Relaxed structures: CsKSiH6

In CsKSiH6, one Si atom in 8 was replaced by In or Sb. All runs used one cell of 72 atoms, in which the atoms and the lattice relaxed.

CsKSiH6 (F-43m), relaxed in HISS:
{"group": "F-43m", "cell": {"a": 8.199}, "sites": [["Cs", "4a", 0, 0, 0], ["H", "24g", 0.0552, 0.25, 0.75], ["K", "4b", 0, 0, 0.5], ["Si", "4d", 0.25, 0.25, 0.75]]}

In substituting for Si in CsKSiH6 (F-43m), 1 in 8, spin-polarized, relaxed in r2SCAN:
{"group": "F-43m", "cell": {"a": 16.578}, "sites": [["Cs", "16e", 0.1214, 0.1214, 0.6214], ["Cs", "16e", 0.1253, 0.1253, 0.1253], ["H", "24f", 0, 0, 0.1522], ["H", "24f", 0, 0, 0.3465], ["H", "24g", 0.1354, 0.25, 0.75], ["H", "24g", 0.153, 0.25, 0.25], ["H", "96i", 0, 0.0968, 0.7505], ["In", "4d", 0.25, 0.25, 0.75], ["K", "16e", 0.1217, 0.1217, 0.8783], ["K", "16e", 0.1258, 0.1258, 0.3742], ["Si", "4c", 0.25, 0.25, 0.25], ["Si", "24f", 0, 0, 0.2494]]}

In substituting for Si in CsKSiH6 (F-43m), 1 in 8, spin-polarized, relaxed in PBEsol:
{"group": "F-43m", "cell": {"a": 16.298}, "sites": [["Cs", "16e", 0.1214, 0.1214, 0.6214], ["Cs", "16e", 0.1252, 0.1252, 0.1252], ["H", "24f", 0, 0, 0.1498], ["H", "24f", 0, 0, 0.3489], ["H", "24g", 0.1332, 0.25, 0.75], ["H", "24g", 0.1506, 0.25, 0.25], ["H", "96i", 0.0001, 0.0993, 0.7505], ["In", "4d", 0.25, 0.25, 0.75], ["K", "16e", 0.1222, 0.1222, 0.8778], ["K", "16e", 0.1258, 0.1258, 0.3742], ["Si", "4c", 0.25, 0.25, 0.25], ["Si", "24f", 0, 0, 0.2494]]}

In substituting for Si in CsKSiH6 (F-43m), 1 in 8, spin-polarized, relaxed in r2SCAN+D3(BJ)-ATM:
{"group": "F-43m", "cell": {"a": 16.44}, "sites": [["Cs", "16e", 0.1213, 0.1213, 0.6213], ["Cs", "16e", 0.1252, 0.1252, 0.1252], ["H", "24f", 0, 0, 0.1515], ["H", "24f", 0, 0, 0.3471], ["H", "24g", 0.1345, 0.25, 0.75], ["H", "24g", 0.1523, 0.25, 0.25], ["H", "96i", 0, 0.0975, 0.7506], ["In", "4d", 0.25, 0.25, 0.75], ["K", "16e", 0.1217, 0.1217, 0.8783], ["K", "16e", 0.1259, 0.1259, 0.3741], ["Si", "4c", 0.25, 0.25, 0.25], ["Si", "24f", 0, 0, 0.2493]]}

Sb substituting for Si in CsKSiH6 (F-43m), 1 in 8, spin-polarized, relaxed in r2SCAN:
{"group": "F-43m", "cell": {"a": 16.613}, "sites": [["Cs", "16e", 0.1209, 0.1209, 0.6209], ["Cs", "16e", 0.1257, 0.1257, 0.1257], ["H", "24f", 0, 0, 0.1519], ["H", "24f", 0, 0, 0.3463], ["H", "24g", 0.1366, 0.25, 0.75], ["H", "24g", 0.1532, 0.25, 0.25], ["H", "96i", 0.0002, 0.0967, 0.7508], ["K", "16e", 0.1177, 0.1177, 0.8823], ["K", "16e", 0.126, 0.126, 0.374], ["Sb", "4d", 0.25, 0.25, 0.75], ["Si", "4c", 0.25, 0.25, 0.25], ["Si", "24f", 0, 0, 0.2493]]}

Sb substituting for Si in CsKSiH6 (F-43m), 1 in 8, spin-polarized, relaxed in PBEsol:
{"group": "F-43m", "cell": {"a": 16.327}, "sites": [["Cs", "16e", 0.121, 0.121, 0.621], ["Cs", "16e", 0.1257, 0.1257, 0.1257], ["H", "24f", 0, 0, 0.1496], ["H", "24f", 0, 0, 0.3489], ["H", "24g", 0.1343, 0.25, 0.75], ["H", "24g", 0.1508, 0.25, 0.25], ["H", "96i", 0.0003, 0.0992, 0.7507], ["K", "16e", 0.1176, 0.1176, 0.8824], ["K", "16e", 0.126, 0.126, 0.374], ["Sb", "4d", 0.25, 0.25, 0.75], ["Si", "4c", 0.25, 0.25, 0.25], ["Si", "24f", 0, 0, 0.2494]]}

Sb substituting for Si in CsKSiH6 (F-43m), 1 in 8, spin-polarized, relaxed in r2SCAN+D3(BJ)-ATM:
{"group": "F-43m", "cell": {"a": 16.468}, "sites": [["Cs", "16e", 0.121, 0.121, 0.621], ["Cs", "16e", 0.1257, 0.1257, 0.1257], ["H", "24f", 0, 0, 0.1513], ["H", "24f", 0, 0, 0.3471], ["H", "24g", 0.1356, 0.25, 0.75], ["H", "24g", 0.1525, 0.25, 0.25], ["H", "96i", 0.0002, 0.0974, 0.7507], ["K", "16e", 0.118, 0.118, 0.882], ["K", "16e", 0.126, 0.126, 0.374], ["Sb", "4d", 0.25, 0.25, 0.75], ["Si", "4c", 0.25, 0.25, 0.25], ["Si", "24f", 0, 0, 0.2494]]}

Sb substituting for Si in CsKSiH6 (F-43m), 1 in 8, spin-polarized, relaxed in HSE06:
{"group": "F-43m", "cell": {"a": 16.682}, "sites": [["Cs", "16e", 0.1208, 0.1208, 0.6208], ["Cs", "16e", 0.1258, 0.1258, 0.1258], ["H", "24f", 0, 0, 0.1522], ["H", "24f", 0, 0, 0.346], ["H", "24g", 0.1374, 0.25, 0.75], ["H", "24g", 0.1536, 0.25, 0.25], ["H", "96i", 0.0002, 0.0963, 0.7508], ["K", "16e", 0.1174, 0.1174, 0.8826], ["K", "16e", 0.1261, 0.1261, 0.3739], ["Sb", "4d", 0.25, 0.25, 0.75], ["Si", "4c", 0.25, 0.25, 0.25], ["Si", "24f", 0, 0, 0.2493]]}

Sb substituting for Si in CsKSiH6 (F-43m), 1 in 8, spin-polarized, relaxed in HISS:
{"group": "F-43m", "cell": {"a": 16.569}, "sites": [["Cs", "16e", 0.1209, 0.1209, 0.6209], ["Cs", "16e", 0.1257, 0.1257, 0.1257], ["H", "24f", 0, 0, 0.1522], ["H", "24f", 0, 0, 0.346], ["H", "24g", 0.1377, 0.25, 0.75], ["H", "24g", 0.1536, 0.25, 0.25], ["H", "96i", 0.0002, 0.0963, 0.7508], ["K", "16e", 0.1174, 0.1174, 0.8826], ["K", "16e", 0.1261, 0.1261, 0.3739], ["Sb", "4d", 0.25, 0.25, 0.75], ["Si", "4c", 0.25, 0.25, 0.25], ["Si", "24f", 0, 0, 0.2493]]}
